Relaxed structures from a DFT study of the L12 Al3Sc(111) / 11.5 C atoms per nm² / L12 Al3Sc(111) junction

They can include metastable forms and reference structures, such as a clean host or a free molecule. Learned potentials proposed many of the starting structures, and made any amorphous part.

The stack (Al90C10Sc30), relaxed in r2SCAN under constraints:
130
Lattice="10.0101 0 0 -5.005 8.669 0 0 0 35" pbc="T T F"
Al 1.668 0 6.5
Sc 6.673 0 6.5
Al -0.834 1.445 6.5
Al 4.171 1.445 6.5
Sc 1.668 2.89 6.5
Al 6.673 2.89 6.5
Al -0.834 4.335 6.5
Al 4.171 4.335 6.5
Sc -3.337 5.779 6.5
Al 1.668 5.779 6.5
Al -0.834 7.224 6.5
Al 4.171 7.224 6.5
Sc 3.337 0 8.859
Al 8.342 0 8.859
Al 0.834 1.445 8.859
Al 5.839 1.445 8.859
Sc -1.668 2.89 8.859
Al 3.337 2.89 8.859
Al 0.834 4.335 8.859
Al 5.839 4.335 8.859
Al -1.668 5.779 8.859
Sc 3.337 5.779 8.859
Al -4.171 7.224 8.859
Al 0.834 7.224 8.859
Al 5.021 0.017 11.245
Al 2.514 1.449 11.24
Al 7.532 1.46 11.249
Al -0.01 2.873 11.24
Al 7.508 4.328 11.17
Al 4.969 5.781 11.213
Al -2.487 7.246 11.208
Al 2.493 7.232 11.247
Sc -4.991 8.655 11.245
Sc 5.003 2.907 11.269
Al 2.486 4.333 11.254
Sc -0.011 5.776 11.254
Sc 6.633 5.791 13.527
Al -0.777 1.39 13.582
Al 4.205 1.475 13.638
Al 6.663 2.846 13.612
Al -0.804 4.302 13.585
Al 1.642 5.781 13.624
Al -0.831 7.23 13.58
Al 4.167 7.243 13.606
Al -3.337 8.666 13.598
Sc 6.678 0.002 13.697
Sc 1.692 2.874 13.66
Al 4.153 4.317 13.671
C 7.542 4.223 14.709
Al -1.648 5.651 15.899
Al 0.902 1.326 16.04
Sc -1.486 2.763 16.026
Sc 3.291 5.826 16.046
Al 0.762 7.24 16.027
Sc -1.647 8.659 15.974
Al 3.382 8.662 16.027
Al 5.981 4.275 16.144
Al 0.711 4.544 16.13
Al 5.789 7.299 16.163
Al 5.93 1.288 16.258
Al 3.292 2.904 16.264
C -3.239 5.861 17.041
C 1.351 2.96 17.096
C 4.199 1.413 17.313
C 6.722 2.81 17.274
C 1.484 5.927 17.322
C 4.135 7.345 17.339
C 1.589 0.006 17.366
C 4.145 4.323 17.475
Al 9.871 0.194 18.449
Al 5.048 2.837 18.432
Al 2.355 4.474 18.437
Al 5.023 5.861 18.362
Al -2.585 7.195 18.485
Sc 2.406 1.497 18.622
Al 7.541 1.585 18.636
Sc -2.424 4.397 18.566
Al -0.052 5.975 18.609
Al 4.869 0.046 18.658
Al -0.012 3.01 18.67
Sc 2.408 7.409 18.669
C 6.479 5.895 19.806
Al 3.227 0.14 21.018
Al 0.724 1.573 21.004
Sc 5.746 1.578 21.035
Al 3.251 3.032 20.978
Sc 0.72 4.459 21.021
Al 5.721 4.452 21.005
Al -1.827 5.908 20.997
Al 3.188 5.903 20.998
Al 0.717 7.34 21.019
Al 8.225 0.122 21.057
Al 8.242 3.009 21.059
Sc 5.68 7.378 21.143
Al 6.543 0.134 23.422
Al 1.562 0.152 23.448
Al 4.059 1.587 23.398
Sc 9.068 1.557 23.384
Al 1.561 3.016 23.398
Al 6.576 3.032 23.407
Al -0.964 4.449 23.416
Sc 4.053 4.472 23.363
Al 1.534 5.907 23.394
Sc -0.97 7.347 23.363
Al 4.015 7.348 23.445
Al 6.556 5.893 23.45
Al 4.885 0.125 25.781
Al 9.89 0.125 25.781
Sc 2.383 1.57 25.781
Al 7.388 1.57 25.781
Al -0.12 3.015 25.781
Al 4.885 3.015 25.781
Al 2.383 4.46 25.781
Sc 7.388 4.46 25.781
Al -0.12 5.904 25.781
Al 4.885 5.904 25.781
Al -2.622 7.349 25.781
Sc 2.383 7.349 25.781
Al 3.217 0.125 28.14
Al 8.222 0.125 28.14
Al 0.714 1.57 28.14
Sc 5.719 1.57 28.14
Al 3.217 3.015 28.14
Al 8.222 3.015 28.14
Sc 0.714 4.46 28.14
Al 5.719 4.46 28.14
Al -1.788 5.904 28.14
Al 3.217 5.904 28.14
Al 0.714 7.349 28.14
Sc 5.719 7.349 28.14

The stack (Al90C10Sc30), relaxed in r2SCAN under constraints:
130
Lattice="10.0101 0 0 -5.005 8.669 0 0 0 35" pbc="T T F"
Al 1.668 0 6.5
Sc 6.673 0 6.5
Al -0.834 1.445 6.5
Al 4.171 1.445 6.5
Sc 1.668 2.89 6.5
Al 6.673 2.89 6.5
Al -0.834 4.335 6.5
Al 4.171 4.335 6.5
Sc -3.337 5.779 6.5
Al 1.668 5.779 6.5
Al -0.834 7.224 6.5
Al 4.171 7.224 6.5
Sc 3.337 0 8.859
Al 8.342 0 8.859
Al 0.834 1.445 8.859
Al 5.839 1.445 8.859
Sc -1.668 2.89 8.859
Al 3.337 2.89 8.859
Al 0.834 4.335 8.859
Al 5.839 4.335 8.859
Al -1.668 5.779 8.859
Sc 3.337 5.779 8.859
Al -4.171 7.224 8.859
Al 0.834 7.224 8.859
Al 7.512 1.452 11.204
Sc 5.028 2.876 11.207
Al 5.025 5.768 11.243
Al -2.502 7.206 11.217
Al 2.506 7.198 11.241
Al 0.002 8.667 11.212
Sc 4.977 8.666 11.171
Al 2.483 1.462 11.254
Al 0.013 2.904 11.311
Al -2.461 4.299 11.335
Al 2.479 4.308 11.254
Sc 0.009 5.803 11.257
Al 1.749 0.012 13.468
Al 4.193 1.438 13.487
Al 4.172 4.456 13.503
Al 4.177 7.276 13.516
Al -0.85 1.583 13.637
Al 1.727 5.81 13.639
Al -0.81 7.317 13.575
Sc 6.701 0.034 13.653
Al -0.757 4.443 13.718
Sc -3.35 5.809 13.732
Al 6.582 2.952 13.764
Sc 1.735 2.803 13.996
C 0.605 0.887 14.849
C 7.573 1.678 14.937
C 5.57 4.238 14.953
Al 8.724 0.365 15.927
Al -1.451 6.082 15.918
Al -4.038 7.72 15.87
Al 4.239 3.164 16.026
Al 0.917 4.594 16.019
Sc 3.591 0.318 16.06
Sc 3.544 6.048 16.08
C 2.249 3.093 16.221
Al 0.904 7.308 16.179
Al 6.107 1.324 16.293
Sc -1.725 3.276 16.409
Al 1.017 1.645 16.603
Al 6.064 5.131 16.651
C 1.74 5.873 17.357
C -0.773 1.607 17.495
C -3.125 8.663 17.453
C 4.463 4.483 17.614
C -2.248 5.366 17.615
Al 2.519 4.035 18.04
Sc -0.076 5.652 18.614
Al -2.57 7.098 18.601
Al 7.585 1.387 18.692
Al 2.47 7.098 18.732
Sc 4.987 8.545 18.686
Al 2.698 1.237 18.823
Al 0.049 8.537 18.766
Al -0.003 2.813 18.915
Sc 5.109 2.756 18.851
Al 7.611 4.085 19.126
Al 4.771 5.608 19.168
C 5.934 7.017 19.978
Sc 1.798 2.7 21.1
Al 1.845 5.594 21.088
Sc 1.791 8.511 21.131
Al 4.291 1.222 21.199
Al -0.744 1.314 21.226
Al -0.69 4.208 21.233
Al -0.716 7.062 21.151
Al -3.211 8.457 21.154
Al 6.768 2.674 21.292
Al 4.26 4.089 21.32
Al 4.297 7.118 21.278
Sc 6.759 5.547 21.388
Al 0.914 1.231 23.549
Al 0.948 7.016 23.546
Al 5.938 1.233 23.599
Sc -1.562 2.718 23.586
Al 3.412 2.665 23.597
Al 0.951 4.142 23.582
Al -1.521 5.588 23.636
Sc 3.445 5.591 23.58
Sc -1.571 8.452 23.557
Al 3.439 8.501 23.603
Al 5.915 4.092 23.651
Al 5.93 7.049 23.651
Al 2.605 1.249 25.973
Al 7.611 1.249 25.973
Al 0.103 2.693 25.973
Sc 5.108 2.693 25.973
Al 2.605 4.138 25.973
Al 7.611 4.138 25.973
Sc 0.103 5.583 25.973
Al 5.108 5.583 25.973
Al -2.4 7.028 25.973
Al 2.605 7.028 25.973
Al 0.103 8.473 25.973
Sc 5.108 8.473 25.973
Al 4.274 1.249 28.332
Al 9.279 1.249 28.332
Sc 1.771 2.693 28.332
Al 6.776 2.693 28.332
Al -0.731 4.138 28.332
Al 4.274 4.138 28.332
Al 1.771 5.583 28.332
Sc 6.776 5.583 28.332
Al -0.731 7.028 28.332
Al 4.274 7.028 28.332
Al -3.234 8.473 28.332
Sc 1.771 8.473 28.332

The stack (Al90C10Sc30), relaxed in r2SCAN under constraints:
130
Lattice="10.0101 0 0 -5.005 8.669 0 0 0 35" pbc="T T F"
Al 1.668 0 6.5
Sc 6.673 0 6.5
Al -0.834 1.445 6.5
Al 4.171 1.445 6.5
Sc 1.668 2.89 6.5
Al 6.673 2.89 6.5
Al -0.834 4.335 6.5
Al 4.171 4.335 6.5
Sc -3.337 5.779 6.5
Al 1.668 5.779 6.5
Al -0.834 7.224 6.5
Al 4.171 7.224 6.5
Sc 3.337 0 8.859
Al 8.342 0 8.859
Al 0.834 1.445 8.859
Al 5.839 1.445 8.859
Sc -1.668 2.89 8.859
Al 3.337 2.89 8.859
Al 0.834 4.335 8.859
Al 5.839 4.335 8.859
Al -1.668 5.779 8.859
Sc 3.337 5.779 8.859
Al -4.171 7.224 8.859
Al 0.834 7.224 8.859
Al 5.018 0.016 11.244
Al 2.509 1.448 11.248
Al 0 2.874 11.242
Al 2.487 4.334 11.25
Al 7.512 4.322 11.185
Al 4.98 5.784 11.212
Al -2.494 7.248 11.218
Al 2.497 7.227 11.249
Sc -4.989 8.658 11.231
Al 7.534 1.455 11.259
Sc 5.002 2.904 11.251
Sc -0.013 5.777 11.256
Al 1.623 0.007 13.634
Al -0.787 1.416 13.63
Al 6.658 2.84 13.603
Al -0.797 4.286 13.593
Al 4.139 4.359 13.602
Al 1.613 5.776 13.634
Sc 6.65 5.775 13.551
Al -0.844 7.251 13.579
Al 4.186 7.263 13.591
Al 4.214 1.5 13.657
Sc 1.708 2.879 13.677
Sc 1.667 8.663 13.687
C 7.565 4.17 14.771
Al -1.583 5.685 15.888
Sc 3.331 0.047 15.991
Al 8.38 0.111 15.998
Sc 3.294 5.851 16.006
Al 0.745 7.194 16.008
Al -1.596 2.884 16.053
Al 0.844 1.591 16.215
Al 6.048 4.343 16.229
Al -4.173 7.349 16.163
Al 5.982 1.277 16.311
Al 3.298 2.875 16.297
Al 0.678 4.407 16.336
C -3.1 5.931 17.085
C 4.136 7.439 17.238
C 6.852 2.809 17.279
C 4.256 4.322 17.289
C 1.524 5.937 17.334
C 1.603 0.086 17.365
C 4.281 1.411 17.366
C 1.574 3.033 17.442
Al 5.14 2.878 18.428
Al 2.511 4.509 18.447
Al -0.078 0.169 18.528
Sc 5.106 5.894 18.489
Al -2.461 7.246 18.534
Sc -2.262 4.416 18.608
Sc 2.452 7.46 18.646
Al 4.943 0.071 18.736
Sc 2.501 1.488 18.713
Al 7.625 1.612 18.706
Al 0.063 6.014 18.701
Al 0.077 2.977 18.774
C -3.207 5.949 19.958
Al 3.401 3.097 21.016
Al 3.341 5.955 21.029
Al 8.359 0.143 21.099
Al 3.39 0.199 21.119
Al 0.882 1.621 21.11
Sc 5.884 1.629 21.101
Al -1.625 3.033 21.123
Sc 0.87 4.498 21.116
Al 5.901 4.51 21.058
Al -1.612 5.935 21.134
Al 0.862 7.385 21.087
Sc -4.137 7.43 21.219
Sc 4.205 4.515 23.426
Al 1.718 0.191 23.529
Al 6.696 0.175 23.494
Sc -0.797 1.588 23.451
Al 4.212 1.635 23.471
Al 1.71 3.056 23.478
Al 6.725 3.077 23.473
Al -0.815 4.487 23.493
Al -3.303 5.94 23.536
Al 1.691 5.946 23.47
Sc -0.805 7.395 23.46
Al 4.163 7.385 23.504
Al 0.031 0.166 25.857
Al 5.037 0.166 25.857
Sc 2.534 1.611 25.857
Al 7.539 1.611 25.857
Al 0.031 3.056 25.857
Al 5.037 3.056 25.857
Sc -2.471 4.501 25.857
Al 2.534 4.501 25.857
Al 0.031 5.945 25.857
Al 5.037 5.945 25.857
Al -2.471 7.39 25.857
Sc 2.534 7.39 25.857
Al 3.368 0.166 28.217
Al 8.373 0.166 28.217
Al 0.866 1.611 28.217
Sc 5.871 1.611 28.217
Al -1.637 3.056 28.217
Al 3.368 3.056 28.217
Sc 0.866 4.501 28.217
Al 5.871 4.501 28.217
Al -1.637 5.945 28.217
Al 3.368 5.945 28.217
Sc -4.139 7.39 28.217
Al 0.866 7.39 28.217

The stack (Al90C10Sc30), relaxed in r2SCAN under constraints:
130
Lattice="10.0101 0 0 -5.005 8.669 0 0 0 35" pbc="T T F"
Al 1.668 0 6.5
Sc 6.673 0 6.5
Al -0.834 1.445 6.5
Al 4.171 1.445 6.5
Sc 1.668 2.89 6.5
Al 6.673 2.89 6.5
Al -0.834 4.335 6.5
Al 4.171 4.335 6.5
Sc -3.337 5.779 6.5
Al 1.668 5.779 6.5
Al -0.834 7.224 6.5
Al 4.171 7.224 6.5
Sc 3.337 0 8.859
Al 8.342 0 8.859
Al 0.834 1.445 8.859
Al 5.839 1.445 8.859
Sc -1.668 2.89 8.859
Al 3.337 2.89 8.859
Al 0.834 4.335 8.859
Al 5.839 4.335 8.859
Al -1.668 5.779 8.859
Sc 3.337 5.779 8.859
Al -4.171 7.224 8.859
Al 0.834 7.224 8.859
Al 2.513 1.451 11.246
Al 7.52 1.462 11.25
Al -0.016 2.884 11.24
Al 7.506 4.335 11.187
Al 4.984 5.785 11.215
Al -2.497 7.236 11.219
Al 2.494 7.234 11.243
Sc -4.998 8.664 11.228
Al 5.019 0.013 11.255
Sc 5.008 2.9 11.257
Al 2.492 4.334 11.253
Sc -0.009 5.782 11.252
Al 1.678 0.027 13.564
Al -0.795 1.406 13.561
Al 4.189 1.475 13.645
Al 6.657 2.849 13.623
Al -0.798 4.347 13.602
Al 4.154 4.302 13.616
Al 1.672 5.775 13.601
Sc 6.608 5.834 13.606
Al -0.817 7.206 13.595
Al 4.144 7.269 13.568
Sc 1.68 2.885 13.663
Sc 1.65 8.658 13.72
C 7.548 4.232 14.712
Al -1.637 5.673 15.922
Al 0.867 1.223 15.962
Sc -1.436 2.807 16.001
Al 0.813 4.533 16.019
Sc 3.413 5.806 15.988
Sc -1.669 8.539 16
Al 3.404 8.658 16.012
Al 5.984 4.314 16.108
Al 0.754 7.188 16.139
Al 5.845 7.156 16.104
Al 5.977 1.318 16.236
Al 3.38 2.868 16.19
C 1.411 2.883 16.889
C 4.243 1.39 17.259
C 6.77 2.877 17.273
C 1.627 5.848 17.265
C 4.202 7.317 17.309
C -3.455 8.608 17.322
C 4.239 4.301 17.423
C -1.029 6.932 17.473
Al 9.883 0.208 18.427
Al 5.096 2.823 18.396
Al 2.474 4.452 18.4
Sc 2.422 1.531 18.547
Al 0.071 3.023 18.548
Al 4.839 5.846 18.522
Al -0.144 8.639 18.542
Al 7.609 1.616 18.589
Sc -2.307 4.426 18.552
Al 0.146 5.832 18.575
Al -2.579 7.385 18.592
Sc 2.484 7.424 18.63
C 6.529 5.93 19.596
Al 3.276 0.137 20.935
Al 0.78 1.574 20.95
Al 3.307 3.009 20.911
Al 5.805 4.464 20.911
Al 3.247 5.886 20.921
Al 0.763 7.33 20.945
Al 8.278 0.121 21.009
Sc 5.802 1.564 20.968
Al -1.719 3.013 20.993
Sc 0.77 4.444 20.953
Al -1.777 5.895 20.979
Sc 5.73 7.386 21.093
Sc -0.886 1.563 23.313
Al 4.123 1.585 23.332
Al 1.623 3.016 23.333
Al 6.633 3.025 23.345
Sc 4.122 4.47 23.278
Al 1.597 5.903 23.33
Sc -0.909 7.349 23.296
Al 6.601 0.135 23.356
Al 1.619 0.152 23.377
Al -0.897 4.45 23.357
Al -3.392 5.891 23.361
Al 4.082 7.35 23.383
Al -0.06 0.125 25.711
Al 4.946 0.125 25.711
Sc 2.443 1.57 25.711
Al 7.448 1.57 25.711
Al -0.06 3.015 25.711
Al 4.946 3.015 25.711
Sc -2.562 4.46 25.711
Al 2.443 4.46 25.711
Al -0.06 5.905 25.711
Al 4.946 5.905 25.711
Al -2.562 7.35 25.711
Sc 2.443 7.35 25.711
Al 3.277 0.125 28.071
Al 8.282 0.125 28.071
Al 0.775 1.57 28.071
Sc 5.78 1.57 28.071
Al -1.728 3.015 28.071
Al 3.277 3.015 28.071
Sc 0.775 4.46 28.071
Al 5.78 4.46 28.071
Al -1.728 5.905 28.071
Al 3.277 5.905 28.071
Sc -4.23 7.35 28.071
Al 0.775 7.35 28.071

The stack (Al90C10Sc30), relaxed in r2SCAN under constraints:
130
Lattice="10.0101 0 0 -5.005 8.669 0 0 0 35" pbc="T T F"
Al 1.668 0 6.5
Sc 6.673 0 6.5
Al -0.834 1.445 6.5
Al 4.171 1.445 6.5
Sc 1.668 2.89 6.5
Al 6.673 2.89 6.5
Al -0.834 4.335 6.5
Al 4.171 4.335 6.5
Sc -3.337 5.779 6.5
Al 1.668 5.779 6.5
Al -0.834 7.224 6.5
Al 4.171 7.224 6.5
Sc 3.337 0 8.859
Al 8.342 0 8.859
Al 0.834 1.445 8.859
Al 5.839 1.445 8.859
Sc -1.668 2.89 8.859
Al 3.337 2.89 8.859
Al 0.834 4.335 8.859
Al 5.839 4.335 8.859
Al -1.668 5.779 8.859
Sc 3.337 5.779 8.859
Al -4.171 7.224 8.859
Al 0.834 7.224 8.859
Al 2.517 1.423 11.219
Al -0.03 2.867 11.21
Al 2.486 4.321 11.195
Al 7.497 4.331 11.215
Al 4.963 5.784 11.216
Al -2.493 7.248 11.214
Sc -4.996 8.661 11.248
Al 7.521 1.453 11.252
Sc 5.008 2.894 11.279
Sc -0.016 5.768 11.267
Al 2.509 7.205 11.268
Al 0.029 8.668 11.253
Al 1.652 0.002 13.62
Al 9.183 1.406 13.57
Al 4.226 1.48 13.642
Sc 1.648 2.807 13.61
Al 4.158 4.349 13.615
Al -0.863 4.352 13.603
Al 1.629 5.771 13.619
Sc 6.622 5.854 13.579
Al -0.831 7.246 13.616
Al 4.177 7.293 13.62
Sc 6.672 0.003 13.723
Al 6.638 2.914 13.698
C -2.472 4.36 14.821
C 2.531 4.396 14.771
Al 8.409 0.037 15.994
Sc 3.433 0.084 16.036
Sc -1.479 2.854 15.994
Al 0.93 1.539 16.134
Al 3.482 2.97 16.065
Al 0.973 4.299 16.095
Al -1.679 5.79 16.103
Sc 3.4 5.874 16.094
Al 0.842 7.149 16.086
Al 5.998 1.425 16.238
Al 6.029 4.289 16.251
Al -4.151 7.379 16.331
C 1.682 0.182 17.348
C 4.28 4.304 17.334
C 1.633 5.732 17.337
C -3.328 5.813 17.298
C -0.725 7.145 17.297
C 6.891 2.82 17.406
C 4.374 1.454 17.458
C 4.064 7.593 17.56
Al 2.666 1.444 18.519
Al 5.186 2.917 18.503
Al 0.018 5.701 18.534
Al 5.045 5.809 18.498
Al 0.078 8.567 18.533
Al 0.095 2.887 18.624
Al -2.407 4.304 18.566
Al 2.454 7.104 18.596
Al 0.197 0.112 18.655
Sc 7.699 1.308 18.727
Sc 2.573 4.315 18.721
Sc -2.409 7.211 18.664
Al 3.467 0.046 21.005
Sc 0.959 1.493 21.025
Al 5.951 1.49 21.041
Al -1.573 2.91 21.034
Sc 5.938 4.372 21.046
Al -1.558 5.808 21.036
Al 3.441 5.819 21.014
Al -4.078 7.261 21.022
Sc 0.954 7.28 21.037
Al 8.465 0.023 21.132
Al 3.469 2.924 21.064
Al 0.921 4.376 21.05
Al 1.781 0.028 23.405
Al 6.786 0.029 23.424
Al -0.719 1.473 23.428
Sc 4.284 1.474 23.392
Al 1.777 2.92 23.419
Al 6.79 2.91 23.41
Sc -0.731 4.369 23.384
Al 4.279 4.36 23.418
Al -3.228 5.805 23.417
Al 1.777 5.805 23.415
Sc 4.287 7.24 23.402
Al -0.723 7.256 23.414
Al 0.109 0.032 25.785
Al 5.115 0.032 25.785
Al 2.612 1.477 25.785
Sc 7.617 1.477 25.785
Al 0.109 2.922 25.785
Al 5.115 2.922 25.785
Al -2.393 4.367 25.785
Sc 2.612 4.367 25.785
Al 0.109 5.811 25.785
Al 5.115 5.811 25.785
Sc -2.393 7.256 25.785
Al 2.612 7.256 25.785
Al 3.446 0.032 28.145
Al 8.451 0.032 28.145
Sc 0.944 1.477 28.145
Al 5.949 1.477 28.145
Al -1.559 2.922 28.145
Al 3.446 2.922 28.145
Al 0.944 4.367 28.145
Sc 5.949 4.367 28.145
Al -1.559 5.811 28.145
Al 3.446 5.811 28.145
Al -4.061 7.256 28.145
Sc 0.944 7.256 28.145

The stack (Al90C10Sc30), relaxed in r2SCAN under constraints:
130
Lattice="10.0101 0 0 -5.005 8.669 0 0 0 35" pbc="T T F"
Al 1.668 0 6.5
Sc 6.673 0 6.5
Al -0.834 1.445 6.5
Al 4.171 1.445 6.5
Sc 1.668 2.89 6.5
Al 6.673 2.89 6.5
Al -0.834 4.335 6.5
Al 4.171 4.335 6.5
Sc -3.337 5.779 6.5
Al 1.668 5.779 6.5
Al -0.834 7.224 6.5
Al 4.171 7.224 6.5
Sc 3.337 0 8.859
Al 8.342 0 8.859
Al 0.834 1.445 8.859
Al 5.839 1.445 8.859
Sc -1.668 2.89 8.859
Al 3.337 2.89 8.859
Al 0.834 4.335 8.859
Al 5.839 4.335 8.859
Al -1.668 5.779 8.859
Sc 3.337 5.779 8.859
Al -4.171 7.224 8.859
Al 0.834 7.224 8.859
Sc 9.982 0.005 11.218
Al 2.481 1.466 11.236
Al 7.513 1.457 11.218
Sc 5.019 2.87 11.197
Al 2.479 4.318 11.227
Al 5.022 5.771 11.231
Al -2.507 7.194 11.207
Al 2.494 7.22 11.213
Al -0.004 8.66 11.207
Al -0.02 2.892 11.336
Al -2.484 4.309 11.307
Sc 0.004 5.793 11.267
Al 1.748 0.022 13.458
Al 4.205 1.446 13.474
Al 4.165 4.434 13.474
Al 4.142 7.249 13.516
Sc 6.682 0.019 13.625
Al 1.731 5.823 13.585
Al -0.847 7.312 13.591
Al 6.669 2.909 13.735
Al -0.802 4.405 13.7
Sc 6.626 5.798 13.719
Al -0.75 1.444 13.837
Sc 1.738 2.858 13.776
C 5.602 4.165 14.864
C 0.938 1.038 14.971
C 7.58 1.621 14.991
Al 4.099 3.142 15.814
Al 0.824 4.692 15.849
Al -4.254 7.728 15.844
Sc 3.281 0.356 15.949
Al -1.568 6.075 15.933
Sc 3.425 6 16.031
Al 8.298 0.14 16.174
Al 5.933 1.353 16.202
Al 0.759 7.315 16.173
Sc -1.628 3.163 16.486
Al 5.936 4.973 16.621
Al 0.819 1.606 16.826
C 0.608 3.552 17.424
C 4.201 4.352 17.426
C -3.33 8.461 17.495
C 8.97 1.328 17.622
C -2.356 5.2 17.578
Al 2.405 3.71 18.161
Sc -0.226 5.421 18.505
Al 2.181 7.088 18.531
Al -2.791 6.868 18.649
Al 7.313 1.228 18.737
Sc 4.787 8.322 18.75
Al -0.109 8.366 18.717
Al 2.54 0.938 18.874
Sc 4.796 2.601 18.853
Al -0.234 2.571 19.007
Al 7.375 3.94 19.115
Al 4.25 5.445 19.079
C 2.993 4.143 19.999
C 5.653 6.656 19.955
Al 1.79 5.424 21.016
Sc 1.745 2.509 21.137
Al -0.853 6.865 21.09
Al 4.203 0.992 21.234
Al -0.796 4.026 21.206
Al -3.391 8.214 21.178
Sc 1.681 8.292 21.159
Al 9.166 1.082 21.316
Al 6.64 2.483 21.282
Sc 6.659 5.356 21.437
Al 4.198 6.946 21.386
Al 4.237 3.812 21.482
Al 5.838 1.049 23.629
Al 0.828 1.065 23.611
Al 3.314 2.471 23.647
Sc 8.348 2.545 23.61
Al 0.875 3.972 23.589
Al 0.862 6.836 23.593
Sc -1.669 8.246 23.575
Al 5.857 3.933 23.739
Al -1.607 5.404 23.674
Sc 3.368 5.424 23.664
Al 5.837 6.877 23.686
Al 3.332 8.332 23.664
Al 2.521 1.065 26.017
Al 7.526 1.065 26.017
Al 0.018 2.51 26.017
Sc 5.023 2.51 26.017
Al 2.521 3.954 26.017
Al 7.526 3.954 26.017
Sc 0.018 5.399 26.017
Al 5.023 5.399 26.017
Al -2.484 6.844 26.017
Al 2.521 6.844 26.017
Al 0.018 8.289 26.017
Sc 5.023 8.289 26.017
Al 4.189 1.065 28.377
Al 9.194 1.065 28.377
Sc 1.686 2.51 28.377
Al 6.692 2.51 28.377
Al -0.816 3.954 28.377
Al 4.189 3.954 28.377
Al 1.686 5.399 28.377
Sc 6.692 5.399 28.377
Al -0.816 6.844 28.377
Al 4.189 6.844 28.377
Al -3.319 8.289 28.377
Sc 1.686 8.289 28.377

The stack (Al90C10Sc30), relaxed in r2SCAN under constraints:
130
Lattice="10.0101 0 0 -5.005 8.669 0 0 0 35" pbc="T T F"
Al 1.668 0 6.5
Sc 6.673 0 6.5
Al -0.834 1.445 6.5
Al 4.171 1.445 6.5
Sc 1.668 2.89 6.5
Al 6.673 2.89 6.5
Al -0.834 4.335 6.5
Al 4.171 4.335 6.5
Sc -3.337 5.779 6.5
Al 1.668 5.779 6.5
Al -0.834 7.224 6.5
Al 4.171 7.224 6.5
Sc 3.337 0 8.859
Al 8.342 0 8.859
Al 0.834 1.445 8.859
Al 5.839 1.445 8.859
Sc -1.668 2.89 8.859
Al 3.337 2.89 8.859
Al 0.834 4.335 8.859
Al 5.839 4.335 8.859
Al -1.668 5.779 8.859
Sc 3.337 5.779 8.859
Al -4.171 7.224 8.859
Al 0.834 7.224 8.859
Al 5.019 0.018 11.248
Al 7.528 1.474 11.24
Al -0.011 2.881 11.227
Al 2.493 4.331 11.247
Al 7.504 4.338 11.186
Sc -0.004 5.782 11.245
Al 4.983 5.786 11.216
Al -2.492 7.235 11.222
Al 2.502 7.238 11.238
Sc -4.989 8.665 11.242
Al 2.518 1.442 11.252
Sc 4.999 2.901 11.273
Al 1.694 0.019 13.611
Al -0.786 1.411 13.571
Sc 1.682 2.879 13.629
Al 6.651 2.858 13.626
Al -0.81 4.305 13.563
Al 1.69 5.785 13.58
Sc 6.586 5.835 13.613
Al -0.81 7.223 13.597
Al 4.145 7.274 13.58
Sc 6.682 0.029 13.665
Al 4.183 1.459 13.696
Al 4.142 4.285 13.661
C 7.539 4.23 14.725
Al -1.555 5.649 15.748
Al 0.901 7.253 15.923
Al 0.884 1.233 15.988
Sc -1.449 2.79 16.038
Al 5.884 4.301 16.026
Al 0.815 4.549 15.973
Sc 3.394 5.817 16.028
Al 3.398 8.662 15.987
Sc -1.662 8.433 16.139
Al 5.806 7.149 16.192
Al 5.917 1.351 16.257
Al 3.288 2.891 16.251
C 1.28 2.916 16.958
C 1.484 5.932 17.238
C 4.176 1.407 17.288
C 6.696 2.974 17.261
C 4.124 7.354 17.367
C -3.516 8.626 17.393
C -1.661 6.4 17.494
C 4.059 4.315 17.562
Al 9.782 0.273 18.442
Al 5.029 2.874 18.434
Al 2.257 4.52 18.419
Sc -2.405 4.583 18.545
Al -0.034 6.05 18.521
Sc 2.344 1.563 18.58
Al 7.483 1.72 18.646
Al -0.044 3.067 18.632
Al 4.673 5.878 18.623
Sc 2.343 7.497 18.614
Al 4.891 0.194 18.724
Al -2.706 7.419 18.744
C 6.344 5.951 19.733
Al 3.158 0.201 21.001
Al 0.645 1.636 20.995
Al 3.162 3.092 20.982
Al 8.156 3.09 21.05
Sc 0.619 4.53 20.988
Al 5.646 4.517 21.009
Al 3.071 5.973 20.977
Al 0.618 7.413 20.989
Al 8.14 0.197 21.051
Sc 5.672 1.663 21.067
Al -1.931 5.959 21.058
Sc 5.576 7.44 21.181
Al 1.478 0.23 23.448
Al 6.463 0.208 23.428
Sc 8.985 1.635 23.38
Al 3.978 1.665 23.411
Al 1.477 3.092 23.389
Al 6.496 3.11 23.416
Al -1.038 4.524 23.421
Sc 3.969 4.551 23.357
Al 1.446 5.98 23.392
Al 6.471 5.965 23.447
Sc -1.05 7.428 23.364
Al 3.926 7.427 23.456
Al 4.801 0.201 25.783
Al 9.806 0.201 25.783
Sc 2.299 1.646 25.783
Al 7.304 1.646 25.783
Al -0.204 3.091 25.783
Al 4.801 3.091 25.783
Al 2.299 4.536 25.783
Sc 7.304 4.536 25.783
Al -0.204 5.981 25.783
Al 4.801 5.981 25.783
Al -2.706 7.425 25.783
Sc 2.299 7.425 25.783
Al 3.133 0.201 28.142
Al 8.138 0.201 28.142
Al 0.631 1.646 28.142
Sc 5.636 1.646 28.142
Al 3.133 3.091 28.142
Al 8.138 3.091 28.142
Sc 0.631 4.536 28.142
Al 5.636 4.536 28.142
Al -1.872 5.981 28.142
Al 3.133 5.981 28.142
Al 0.631 7.425 28.142
Sc 5.636 7.425 28.142
